Relaxed structures: Fm-3m LaH2(111) on Pnnm RuSb2(101)

10 cells of LaH2(111) on 3 of RuSb2(101), with [1-21] along [10-1]; the film is strained by +0.5% and −2.2% in the plane and +0.4% along its normal. The learned potential PET-MAD placed the film on the substrate, for up to three pairs of terminations. DFT then relaxed up to 6 Å on each side of the interface, with the rest of the substrate held and the rest of the film rigid, and the same atoms of each slab alone.

The interface (80 H, 40 La, 48 Ru and 96 Sb atoms), relaxed in r2SCAN+rVV10:
264
Lattice="0 6.7652 0 -20.0893 0 0 0 0 48" pbc="T T F"
Sb -17.712 2.922 7.117
Sb -11.016 2.922 7.117
Sb -4.319 2.922 7.117
Sb -19.11 6.298 7.125
Sb -12.414 6.298 7.125
Sb -5.717 6.298 7.125
Ru -16.817 0.563 7.679
Ru -10.12 0.563 7.679
Ru -3.424 0.563 7.679
Ru -20.009 3.942 7.675
Ru -13.312 3.942 7.675
Ru -6.616 3.942 7.675
Sb -14.357 1.546 7.894
Sb -7.66 1.546 7.894
Sb -0.964 1.546 7.894
Sb -15.766 4.936 7.888
Sb -9.07 4.936 7.888
Sb -2.373 4.936 7.888
Sb -17.695 1.38 9.916
Sb -10.999 1.38 9.916
Sb -4.303 1.38 9.916
Sb -19.13 4.754 9.915
Sb -12.433 4.754 9.915
Sb -5.737 4.754 9.915
Ru -13.405 2.309 10.41
Ru -6.709 2.309 10.41
Ru -0.013 2.309 10.41
Ru -16.727 5.695 10.409
Ru -10.031 5.695 10.409
Ru -3.334 5.695 10.409
Sb -15.788 3.307 10.869
Sb -9.091 3.307 10.869
Sb -2.395 3.307 10.869
Sb -14.339 6.682 10.869
Sb -7.643 6.682 10.869
Sb -0.946 6.682 10.869
Sb -19.141 3.236 12.685
Sb -12.445 3.236 12.685
Sb -5.748 3.236 12.685
Sb -17.689 6.618 12.685
Sb -10.993 6.618 12.685
Sb -4.296 6.618 12.685
Ru -13.393 0.809 13.198
Ru -6.696 0.809 13.198
Ru 0 0.809 13.198
Ru -16.741 4.191 13.198
Ru -10.045 4.191 13.198
Ru -3.348 4.191 13.198
Sb -15.793 1.765 13.712
Sb -9.097 1.765 13.712
Sb -2.4 1.765 13.712
Sb -14.341 5.147 13.712
Sb -7.644 5.147 13.712
Sb -0.948 5.147 13.712
Sb -19.141 1.721 15.505
Sb -12.445 1.721 15.505
Sb -5.748 1.721 15.505
Sb -17.689 5.103 15.505
Sb -10.993 5.103 15.505
Sb -4.296 5.103 15.505
Ru -16.741 2.677 16.019
Ru -10.045 2.677 16.019
Ru -3.348 2.677 16.019
Ru -13.393 6.059 16.019
Ru -6.696 6.059 16.019
Ru 0 6.059 16.019
Sb -15.793 0.25 16.532
Sb -9.097 0.25 16.532
Sb -2.4 0.25 16.532
Sb -14.341 3.632 16.532
Sb -7.644 3.632 16.532
Sb -0.948 3.632 16.532
Sb -19.141 0.206 18.326
Sb -12.445 0.206 18.326
Sb -5.748 0.206 18.326
Sb -17.689 3.589 18.326
Sb -10.993 3.589 18.326
Sb -4.296 3.589 18.326
Ru -16.741 1.162 18.839
Ru -10.045 1.162 18.839
Ru -3.348 1.162 18.839
Ru -13.393 4.544 18.839
Ru -6.696 4.544 18.839
Ru 0 4.544 18.839
Sb -14.341 2.118 19.352
Sb -7.644 2.118 19.352
Sb -0.948 2.118 19.352
Sb -15.793 5.5 19.352
Sb -9.097 5.5 19.352
Sb -2.4 5.5 19.352
Sb -17.689 2.074 21.146
Sb -10.993 2.074 21.146
Sb -4.296 2.074 21.146
Sb -19.141 5.456 21.146
Sb -12.445 5.456 21.146
Sb -5.748 5.456 21.146
Ru -13.393 3.03 21.659
Ru -6.696 3.03 21.659
Ru 0 3.03 21.659
Ru -16.741 6.412 21.659
Ru -10.045 6.412 21.659
Ru -3.348 6.412 21.659
Sb -14.341 0.603 22.172
Sb -7.644 0.603 22.172
Sb -0.948 0.603 22.172
Sb -15.793 3.985 22.172
Sb -9.097 3.985 22.172
Sb -2.4 3.985 22.172
Sb -10.983 0.556 23.944
Sb -12.449 3.939 23.943
Sb -17.701 0.576 23.968
Sb -4.274 0.573 23.989
Sb -19.157 3.959 23.994
Sb -5.732 3.958 23.964
Ru -6.675 1.55 24.436
Ru -16.756 4.938 24.444
Ru -13.38 1.529 24.458
Ru -20.071 1.559 24.485
Ru -10.051 4.91 24.455
Ru -3.36 4.939 24.487
Sb -9.077 2.477 24.928
Sb -14.352 5.864 24.925
Sb -15.79 2.513 25.006
Sb -2.38 2.526 25.003
Sb -7.643 5.891 25.005
Sb -0.96 5.913 25.013
Sb -12.341 2.2 26.773
Sb -5.734 2.339 26.794
Sb -11.073 5.579 26.774
Sb -17.685 5.742 26.819
Sb -19.064 2.353 26.99
Sb -4.369 5.719 26.974
Ru -10.032 3.249 27.211
Ru -13.387 6.641 27.206
Ru -0.022 0.021 27.32
Ru -16.667 3.395 27.349
Ru -3.316 3.394 27.306
Ru -6.753 6.758 27.344
Sb -9.171 0.825 27.671
Sb -14.25 4.229 27.653
Sb -15.717 0.891 27.765
Sb -2.441 0.983 27.799
Sb -7.682 4.242 27.761
Sb -0.914 4.369 27.806
La -4.747 2.468 29.905
La -18.79 5.831 29.918
La -12.742 2.403 29.989
La -10.788 5.797 29.996
La -16.882 2.51 30.142
La -0.764 2.288 30.185
La -2.674 5.665 30.16
La -6.665 5.916 30.158
La -8.713 2.497 30.278
La -14.821 5.852 30.282
H -10.77 1.296 30.656
H -12.762 4.668 30.697
H -4.72 4.675 30.695
H -12.755 0.154 30.832
H -4.632 0.218 30.799
H -18.816 1.274 30.765
H -10.78 3.542 30.839
H -18.898 3.587 30.802
H -0.666 0.015 30.867
H -16.85 0.199 30.874
H -8.785 0.167 30.873
H -2.783 3.402 30.867
H -14.76 3.517 30.858
H -6.671 3.6 30.895
H -6.755 1.319 31.519
H -16.779 4.677 31.506
H -14.769 1.263 31.645
H -8.765 4.684 31.605
H -2.577 1.193 31.726
H -0.857 4.566 31.707
H -12.707 2.45 32.465
H -4.713 2.478 32.468
H -10.82 5.84 32.468
H -18.812 5.853 32.48
H -0.621 2.329 32.606
H -2.818 5.71 32.588
H -16.847 2.389 32.666
H -8.812 2.364 32.671
H -14.72 5.736 32.671
H -6.674 5.773 32.677
La -16.782 0.105 33.303
La -8.733 0.07 33.31
La -0.767 0.066 33.288
La -12.79 0.165 33.342
La -4.711 0.192 33.29
La -14.794 3.446 33.306
La -2.671 3.449 33.289
La -10.743 3.55 33.345
La -6.742 3.483 33.307
La -18.81 3.57 33.294
H -18.795 1.218 34.124
H -14.777 1.218 34.124
H -10.759 1.218 34.124
H -6.741 1.218 34.124
H -2.723 1.218 34.124
H -16.786 4.6 34.124
H -12.768 4.6 34.124
H -8.75 4.6 34.124
H -4.732 4.6 34.124
H -0.714 4.6 34.124
H -16.786 0.118 35.744
H -12.768 0.118 35.744
H -8.75 0.118 35.744
H -4.732 0.118 35.744
H -0.714 0.118 35.744
H -18.795 3.5 35.744
H -14.777 3.5 35.744
H -10.759 3.5 35.744
H -6.741 3.5 35.744
H -2.723 3.5 35.744
La -18.792 1.221 36.574
La -14.775 1.221 36.574
La -10.757 1.221 36.574
La -6.739 1.221 36.574
La -2.721 1.221 36.574
La -16.784 4.603 36.574
La -12.766 4.603 36.574
La -8.748 4.603 36.574
La -4.73 4.603 36.574
La -0.712 4.603 36.574
H -16.786 2.325 37.439
H -12.768 2.325 37.439
H -8.75 2.325 37.439
H -4.732 2.325 37.439
H -0.715 2.325 37.439
H -18.795 5.708 37.439
H -14.777 5.708 37.439
H -10.759 5.708 37.439
H -6.742 5.708 37.439
H -2.724 5.708 37.439
H -18.805 1.215 39.036
H -14.787 1.215 39.036
H -10.77 1.215 39.036
H -6.752 1.215 39.036
H -2.734 1.215 39.036
H -16.797 4.597 39.036
H -12.779 4.597 39.036
H -8.761 4.597 39.036
H -4.743 4.597 39.036
H -0.725 4.597 39.036
La -16.788 2.32 39.778
La -12.77 2.32 39.778
La -8.752 2.32 39.778
La -4.735 2.32 39.778
La -0.717 2.32 39.778
La -18.797 5.702 39.778
La -14.779 5.702 39.778
La -10.761 5.702 39.778
La -6.744 5.702 39.778
La -2.726 5.702 39.778
H -16.791 0.043 40.694
H -12.773 0.043 40.694
H -8.755 0.043 40.694
H -4.737 0.043 40.694
H -0.719 0.043 40.694
H -18.8 3.426 40.694
H -14.782 3.426 40.694
H -10.764 3.426 40.694
H -6.746 3.426 40.694
H -2.728 3.426 40.694

The strained slab of Fm-3m LaH2(111) alone (80 H and 40 La atoms), relaxed in r2SCAN+rVV10:
120
Lattice="0 6.7652 0 -20.0893 0 0 0 0 25.6" pbc="T T F"
H -18.782 1.497 7.041
H -14.764 1.497 7.041
H -10.746 1.497 7.041
H -6.728 1.497 7.041
H -2.711 1.497 7.041
H -16.773 4.879 7.041
H -12.755 4.879 7.041
H -8.737 4.879 7.041
H -4.72 4.879 7.041
H -0.702 4.879 7.041
La -16.773 2.602 7.978
La -12.755 2.602 7.978
La -8.737 2.602 7.978
La -4.719 2.602 7.978
La -0.701 2.602 7.978
La -18.782 5.985 7.978
La -14.764 5.985 7.978
La -10.746 5.985 7.978
La -6.728 5.985 7.978
La -2.71 5.985 7.978
H -16.773 0.322 8.705
H -12.755 0.322 8.705
H -8.737 0.322 8.705
H -4.719 0.322 8.705
H -0.701 0.322 8.705
H -18.782 3.705 8.705
H -14.764 3.705 8.705
H -10.746 3.705 8.705
H -6.728 3.705 8.705
H -2.71 3.705 8.705
H -16.771 2.594 10.31
H -12.753 2.594 10.31
H -8.735 2.594 10.31
H -4.717 2.594 10.31
H -0.699 2.594 10.31
H -18.779 5.976 10.31
H -14.762 5.976 10.31
H -10.744 5.976 10.31
H -6.726 5.976 10.31
H -2.708 5.976 10.31
La -16.77 0.313 11.158
La -12.753 0.313 11.158
La -8.735 0.313 11.158
La -4.717 0.313 11.158
La -0.699 0.313 11.158
La -18.779 3.696 11.158
La -14.761 3.696 11.158
La -10.744 3.696 11.158
La -6.726 3.696 11.158
La -2.708 3.696 11.158
H -18.779 1.417 11.985
H -14.761 1.417 11.985
H -10.744 1.417 11.985
H -6.726 1.417 11.985
H -2.708 1.417 11.985
H -16.77 4.799 11.985
H -12.752 4.799 11.985
H -8.735 4.799 11.985
H -4.717 4.799 11.985
H -0.699 4.799 11.985
H -16.77 0.317 13.605
H -12.752 0.317 13.605
H -8.735 0.317 13.605
H -4.717 0.317 13.605
H -0.699 0.317 13.605
H -18.779 3.699 13.605
H -14.761 3.699 13.605
H -10.744 3.699 13.605
H -6.726 3.699 13.605
H -2.708 3.699 13.605
La -18.777 1.419 14.434
La -14.759 1.419 14.434
La -10.741 1.419 14.434
La -6.724 1.419 14.434
La -2.706 1.419 14.434
La -16.768 4.802 14.434
La -12.75 4.802 14.434
La -8.732 4.802 14.434
La -4.715 4.802 14.434
La -0.697 4.802 14.434
H -16.771 2.524 15.3
H -12.753 2.524 15.3
H -8.735 2.524 15.3
H -4.717 2.524 15.3
H -0.699 2.524 15.3
H -18.78 5.907 15.3
H -14.762 5.907 15.3
H -10.744 5.907 15.3
H -6.726 5.907 15.3
H -2.708 5.907 15.3
H -18.79 1.414 16.896
H -14.772 1.414 16.896
H -10.754 1.414 16.896
H -6.737 1.414 16.896
H -2.719 1.414 16.896
H -16.781 4.796 16.896
H -12.763 4.796 16.896
H -8.745 4.796 16.896
H -4.728 4.796 16.896
H -0.71 4.796 16.896
La -16.773 2.518 17.639
La -12.755 2.518 17.639
La -8.737 2.518 17.639
La -4.719 2.518 17.639
La -0.702 2.518 17.639
La -18.782 5.901 17.639
La -14.764 5.901 17.639
La -10.746 5.901 17.639
La -6.728 5.901 17.639
La -2.71 5.901 17.639
H -16.775 0.242 18.555
H -12.758 0.242 18.555
H -8.74 0.242 18.555
H -4.722 0.242 18.555
H -0.704 0.242 18.555
H -18.784 3.625 18.555
H -14.767 3.625 18.555
H -10.749 3.625 18.555
H -6.731 3.625 18.555
H -2.713 3.625 18.555
